Relaxed structures: Fm-3m Ar(100) on C2/m Al2O3(100)

5 cells of Ar(100) on 4 of Al2O3(100), with [031] along [021]; the film is strained by +0.3% and −3.1% in the plane and +2.5% along its normal. The learned potential PET-MAD placed the film on the substrate, for up to three pairs of terminations. DFT then relaxed up to 6 Å on each side of the interface, with the rest of the substrate held and the rest of the film rigid, and the same atoms of each slab alone.

The interface (Al64Ar35O96), relaxed in r2SCAN+rVV10:
195
Lattice="5.8057 5.6097 0 -5.8057 5.6097 0 0 0 56" pbc="T T F"
O -4.354 6.749 7.55
O -1.451 6.749 7.55
O 1.452 6.749 7.55
O 4.355 6.749 7.55
O -4.355 4.311 7.575
O -1.452 4.311 7.575
O 1.451 4.311 7.575
O 4.354 4.311 7.575
Al -2.903 5.534 7.808
Al 0 5.534 7.808
Al 2.903 5.534 7.808
Al 0 11.144 7.808
Al -1.451 2.719 8.388
Al 1.452 2.719 8.388
Al -1.451 8.329 8.388
Al 1.452 8.329 8.388
O 0.001 2.703 9.403
O -2.902 8.312 9.403
O 0.001 8.312 9.403
O 2.903 8.312 9.403
O -2.902 5.559 9.627
O 0.001 5.559 9.627
O 2.904 5.559 9.627
O 0.001 11.168 9.627
Al -4.354 5.522 10.594
Al -1.451 5.522 10.594
Al 1.452 5.522 10.594
Al 4.355 5.522 10.594
Al 0.001 2.798 11.285
Al -2.902 8.408 11.285
Al 0.001 8.408 11.285
Al 2.904 8.408 11.285
O -1.451 3.965 11.378
O 1.452 3.965 11.378
O -1.451 9.575 11.378
O 1.452 9.575 11.378
O -1.451 1.454 11.483
O 1.452 1.454 11.483
O -1.451 7.064 11.483
O 1.452 7.064 11.483
O 0 2.636 13.231
O -2.903 8.245 13.231
O 0 8.245 13.231
O 2.903 8.245 13.231
O 0 0.106 13.359
O -2.903 5.715 13.359
O 0 5.715 13.359
O 2.903 5.715 13.359
Al -4.354 6.894 13.401
Al -1.451 6.894 13.401
Al 1.451 6.894 13.401
Al 4.354 6.894 13.401
Al -2.903 4.162 14.169
Al 0 4.162 14.169
Al 2.903 4.162 14.169
Al 0 9.772 14.169
O -1.451 4.113 15.151
O 1.451 4.113 15.151
O -1.451 9.723 15.151
O 1.451 9.723 15.151
O -1.451 1.406 15.26
O 1.451 1.406 15.26
O -1.451 7.016 15.26
O 1.451 7.016 15.26
Al 0 1.357 16.241
Al -2.903 6.966 16.241
Al 0 6.966 16.241
Al 2.903 6.966 16.241
Al -4.354 4.235 17.009
Al -1.451 4.235 17.009
Al 1.451 4.235 17.009
Al 4.354 4.235 17.009
O -2.903 5.413 17.051
O 0 5.413 17.051
O 2.903 5.413 17.051
O 0 11.023 17.051
O -2.903 2.883 17.179
O 0 2.883 17.179
O 2.903 2.883 17.179
O 0 8.493 17.179
O -1.451 4.061 18.933
O 1.451 4.061 18.933
O -1.451 9.671 18.933
O 1.451 9.671 18.933
O -1.451 1.531 19.061
O 1.451 1.531 19.061
Al 0 2.709 19.103
O -1.451 7.141 19.061
O 1.451 7.141 19.061
Al -2.903 8.319 19.103
Al 0 8.319 19.103
Al 2.903 8.319 19.103
Al -4.354 5.587 19.871
Al -1.451 5.587 19.871
Al 1.451 5.587 19.871
Al 4.354 5.587 19.871
O -2.903 5.538 20.852
O 0 5.538 20.852
O 2.903 5.538 20.852
O 0 11.148 20.852
O -2.903 2.831 20.961
O 0 2.831 20.961
O 2.903 2.831 20.961
O 0 8.441 20.961
Al -1.451 2.782 21.943
Al 1.451 2.782 21.943
Al -1.451 8.392 21.943
Al 1.451 8.392 21.943
Al 0 0.05 22.711
Al -2.903 5.66 22.711
Al 0 5.66 22.711
Al 2.903 5.66 22.711
O -4.354 6.838 22.753
O -1.451 6.838 22.753
O 1.451 6.838 22.753
O 4.354 6.838 22.753
O -4.354 4.308 22.881
O -1.451 4.308 22.881
O 1.451 4.308 22.881
O 4.354 4.308 22.881
O -2.904 5.487 24.64
O 0.001 5.488 24.64
O 2.904 5.487 24.64
O -0.001 11.097 24.638
O -2.904 2.976 24.756
O 0.001 2.975 24.756
O 2.903 2.976 24.753
Al -1.452 4.144 24.833
Al 1.451 4.144 24.832
O -0.001 8.585 24.754
Al -1.451 9.754 24.831
Al 1.451 9.754 24.833
Al -0.003 1.417 25.534
Al -2.903 7.028 25.533
Al 0.002 7.028 25.534
Al 2.903 7.028 25.534
O -4.356 6.99 26.499
O -1.451 6.99 26.5
O 1.453 6.99 26.503
O 4.353 6.991 26.503
O -4.354 4.244 26.72
O -1.453 4.242 26.721
O 1.449 4.241 26.716
O 4.354 4.242 26.715
Al -2.904 4.224 27.736
Al -0.001 4.223 27.733
Al 2.902 4.224 27.727
Al -0.002 9.834 27.731
Al -1.453 1.409 28.322
Al 1.451 1.409 28.318
Al -1.45 7.019 28.318
Al 1.451 7.019 28.322
O 0.002 2.634 28.548
O -2.901 8.244 28.537
O -0.001 8.247 28.546
O -0.002 0.192 28.57
O -2.902 5.802 28.574
O 0 5.8 28.572
O 2.901 5.799 28.569
O 2.902 8.246 28.555
Ar -1.123 3.982 31.584
Ar -4.503 4.997 31.727
Ar 0.286 7.22 31.846
Ar 2.375 2.849 31.851
Ar 3.755 6.179 31.88
Ar -2.137 6.158 34.478
Ar -0.948 9.517 34.536
Ar 0.182 1.686 34.564
Ar 1.354 5.065 34.601
Ar 2.537 8.422 34.567
Ar 2.527 2.802 37.201
Ar -0.957 3.924 37.201
Ar -4.44 5.046 37.201
Ar 3.688 6.168 37.201
Ar 0.204 7.29 37.201
Ar 0.204 1.68 39.854
Ar 1.365 5.046 39.854
Ar -2.118 6.168 39.854
Ar 2.527 8.412 39.854
Ar -0.957 9.534 39.854
Ar 2.527 2.802 42.507
Ar -0.957 3.924 42.507
Ar -4.44 5.046 42.507
Ar 3.688 6.168 42.507
Ar 0.204 7.29 42.507
Ar 0.188 1.673 45.34
Ar 1.349 5.039 45.34
Ar -2.134 6.161 45.34
Ar 2.51 8.405 45.34
Ar -0.973 9.526 45.34
Ar 2.485 2.795 48.114
Ar -0.999 3.917 48.114
Ar -4.482 5.039 48.114
Ar 3.646 6.161 48.114
Ar 0.162 7.283 48.114

The strained slab of Fm-3m Ar(100) alone (Ar35), relaxed in r2SCAN+rVV10:
35
Lattice="5.8057 5.6097 0 -5.8057 5.6097 0 0 0 30.24" pbc="T T F"
Ar 2.498 2.796 6.892
Ar -0.974 3.924 6.891
Ar -4.463 5.041 6.889
Ar 3.663 6.159 6.89
Ar 0.176 7.308 6.889
Ar 0.206 1.684 9.666
Ar 1.368 5.057 9.667
Ar -2.119 6.175 9.669
Ar 2.533 8.413 9.662
Ar -0.958 9.536 9.67
Ar 2.572 2.824 12.438
Ar -0.912 3.946 12.438
Ar -4.395 5.068 12.438
Ar 3.733 6.19 12.438
Ar 0.25 7.312 12.438
Ar 0.249 1.702 15.091
Ar 1.411 5.068 15.091
Ar -2.073 6.19 15.091
Ar 2.572 8.434 15.091
Ar -0.912 9.556 15.091
Ar 2.572 2.824 17.743
Ar -0.912 3.946 17.743
Ar -4.395 5.068 17.743
Ar 3.733 6.19 17.743
Ar 0.25 7.312 17.743
Ar 0.233 1.695 20.577
Ar 1.394 5.061 20.577
Ar -2.089 6.183 20.577
Ar 2.555 8.427 20.577
Ar -0.928 9.549 20.577
Ar 2.53 2.817 23.351
Ar -0.954 3.939 23.351
Ar -4.437 5.061 23.351
Ar 3.691 6.183 23.351
Ar 0.207 7.305 23.351
